Relaxed point defects in CoNiSi2 (P21/m)

Each is one defect in a periodic cell, named by the atoms that it adds and removes. Nearby atoms may have rearranged, and its site needn't be the most stable one. Unless it was free, the lattice is the bulk crystal's, which may come from another functional.

As in place of one Co atom (AsCo15Ni16Si32), relaxed in r2SCAN:
64
Lattice="-5.1204 6.3568 5.7238 5.1204 6.3568 -5.7238 -5.1259 -6.3568 -5.7829" pbc="T T T"
As -0.147 0.795 -10.455
Si -0.969 -0.962 -8.997
Si -0.969 2.551 -8.997
Ni -2.625 -0.829 -7.524
Ni -2.625 2.418 -7.524
Co -0.046 2.255 -6.916
Si -1.64 0.795 -6.177
Si -1.478 3.949 -6.232
Si -3.423 -3.81 -5.379
Si -3.547 -0.763 -5.354
Si -3.547 2.353 -5.354
Si -3.423 5.399 -5.379
Si 1.564 2.363 -5.348
Si 1.546 5.51 -5.283
Co -5.072 -2.318 -4.651
Co -5.104 0.795 -4.67
Co -5.072 3.908 -4.651
Co 0.018 0.795 -4.636
Co 0.024 3.926 -4.614
Co 0.033 7.151 -4.635
Ni -2.523 -2.318 -3.987
Ni -2.52 0.795 -4.003
Ni -2.523 3.907 -3.987
Ni 2.564 3.905 -3.967
Ni -2.499 7.151 -4.023
Ni 2.573 7.151 -4.044
Si -6.013 -0.751 -3.313
Si -0.888 -0.768 -3.286
Si -6.013 2.341 -3.313
Si -0.888 2.358 -3.286
Si -0.867 5.55 -3.32
Si -0.867 8.753 -3.32
Si -4.174 0.795 -2.509
Si 0.909 7.151 -2.516
Si -4.282 -2.372 -2.439
Si 0.844 3.95 -2.385
Si -4.282 3.961 -2.439
Si -3.987 7.151 -2.346
Ni -2.597 -0.951 -1.783
Ni -7.724 -0.83 -1.805
Ni -7.724 2.419 -1.805
Ni -2.597 2.54 -1.783
Ni -2.57 5.436 -1.798
Ni -2.57 8.867 -1.798
Co -5.166 5.691 -1.192
Co -5.157 -0.682 -1.139
Co -5.157 2.271 -1.139
Co -0.022 5.658 -1.134
Co -0.022 8.645 -1.134
Co -0.031 2.236 -1.039
Si -1.86 0.795 -0.666
Si -6.599 3.997 -0.508
Si -1.619 7.151 -0.469
Si -6.761 0.795 -0.437
Si -1.493 3.994 -0.414
Si -1.493 10.308 -0.414
Si -3.574 2.436 0.441
Si -3.556 5.583 0.376
Co -5.096 4.02 1.11
Ni -2.525 7.151 1.724
Ni -2.556 4.041 1.757
Si -4.188 7.151 3.229
Si -4.277 3.996 3.338
Co -5.151 5.71 4.685

As in place of one Ni atom (AsCo16Ni15Si32), relaxed in r2SCAN:
64
Lattice="-5.1204 6.3568 5.7238 5.1204 6.3568 -5.7238 -5.1259 -6.3568 -5.7829" pbc="T T T"
Co 0.041 0.792 -10.335
Si -0.89 -0.816 -9.075
Si -0.885 2.41 -9.08
Ni -2.595 -0.749 -7.543
Ni -2.594 2.342 -7.543
Co -0.01 2.522 -6.877
Si -1.487 0.797 -6.228
Si -1.622 3.931 -6.161
Si -3.565 -3.784 -5.421
Si -3.548 -0.723 -5.371
Si -3.554 2.317 -5.367
Si -3.562 5.38 -5.42
Si 1.586 2.397 -5.3
Si 1.544 5.556 -5.276
Co -5.098 -2.331 -4.678
Co -5.1 3.936 -4.678
Co -5.116 0.789 -4.628
Co 0.055 0.792 -4.643
Co 0.027 3.929 -4.612
Co -0.08 7.153 -4.634
As -2.589 7.158 -4.142
Ni -2.502 -2.26 -4.003
Ni -2.54 0.797 -3.982
Ni -2.503 3.854 -4.003
Ni 2.585 3.977 -3.965
Ni 2.573 7.157 -3.965
Si -6.017 -0.802 -3.316
Si -0.878 -0.749 -3.274
Si -0.876 2.342 -3.279
Si -6.013 2.393 -3.324
Si -0.838 5.436 -3.257
Si -0.834 8.872 -3.258
Si -4.181 3.968 -2.551
Si -4.179 -2.374 -2.549
Si 0.857 7.153 -2.495
Si -4.253 0.796 -2.408
Si 0.907 3.948 -2.404
Si -4.361 7.153 -2.319
Ni -7.712 -0.804 -1.81
Ni -7.71 2.398 -1.813
Ni -2.585 5.546 -1.759
Ni -2.585 8.756 -1.761
Ni -2.592 -0.756 -1.746
Ni -2.591 2.351 -1.747
Co -5.13 5.427 -1.153
Co -5.138 -0.954 -1.134
Co -0.044 2.318 -1.109
Co -5.138 2.546 -1.137
Co -0.045 5.618 -1.131
Co -0.045 8.688 -1.13
Si -6.451 0.797 -0.797
Si -1.604 0.798 -0.366
Si -6.742 4.018 -0.438
Si -1.562 3.956 -0.437
Si -1.606 7.152 -0.403
Si -1.563 10.351 -0.439
Si -3.58 2.396 0.447
Si -3.53 5.551 0.423
Co -5.094 4.028 1.113
Ni -2.535 3.969 1.761
Ni -2.52 7.154 1.762
Si -4.213 4.003 3.323
Si -4.206 7.154 3.262
Co -5.165 5.634 4.617

As in place of one Si atom (AsCo16Ni16Si31), relaxed in r2SCAN:
64
Lattice="-5.1204 6.3568 5.7238 5.1204 6.3568 -5.7238 -5.1259 -6.3568 -5.7829" pbc="T T T"
Co 0.029 0.795 -10.398
Si -0.894 -0.782 -9.049
Si -0.894 2.371 -9.049
Ni -2.593 -0.792 -7.525
Ni -2.593 2.381 -7.525
Co -0.033 2.311 -6.874
Si -1.611 0.795 -6.17
Si -1.546 3.978 -6.222
Si -3.55 -3.96 -5.349
Si -3.547 -0.826 -5.339
Si -3.547 2.415 -5.339
Si 1.535 2.392 -5.291
Si -3.55 5.55 -5.349
Si 1.572 5.588 -5.317
Co -5.076 0.795 -4.661
Co -5.105 -2.398 -4.642
Co 0.015 0.795 -4.615
Co -5.105 3.987 -4.642
Co 0.022 3.996 -4.647
Co 0.016 7.151 -4.608
Ni -2.541 -2.391 -4.003
Ni -2.529 0.795 -4.02
Ni -2.541 3.981 -4.003
Ni 2.601 3.974 -3.99
Ni -2.528 7.151 -4.017
Ni 2.582 7.151 -3.97
Si -6.007 -0.796 -3.323
Si -0.892 -0.808 -3.307
Si -6.007 2.385 -3.323
Si -0.892 2.397 -3.307
Si -0.892 5.555 -3.299
Si -0.892 8.748 -3.299
Si -4.249 -2.387 -2.45
Si -4.217 0.795 -2.513
Si -4.249 3.976 -2.45
Si 0.919 3.967 -2.5
Si -4.218 7.151 -2.519
Si 0.878 7.151 -2.412
Ni -7.713 -0.785 -1.806
Ni -2.592 -0.776 -1.779
Ni -7.713 2.374 -1.806
Ni -2.592 2.365 -1.779
Ni -2.603 5.538 -1.784
Ni -2.603 8.764 -1.784
Co -5.149 -0.73 -1.155
Co -5.149 2.319 -1.155
Co -0.024 2.471 -1.128
Co -0.02 5.447 -1.122
Co -5.154 5.635 -1.15
Co -0.02 8.856 -1.122
Si -1.523 0.795 -0.468
Si -6.666 3.968 -0.498
As -1.521 7.151 -0.469
Si -6.72 0.795 -0.449
Si -1.615 3.943 -0.415
Si -1.615 10.36 -0.415
Si -3.548 2.358 0.407
Si -3.585 5.554 0.433
Co -5.098 3.95 1.077
Ni -2.519 3.972 1.734
Ni -2.551 7.151 1.768
Si -4.201 3.979 3.224
Si -4.261 7.151 3.308
Co -5.144 5.475 4.596
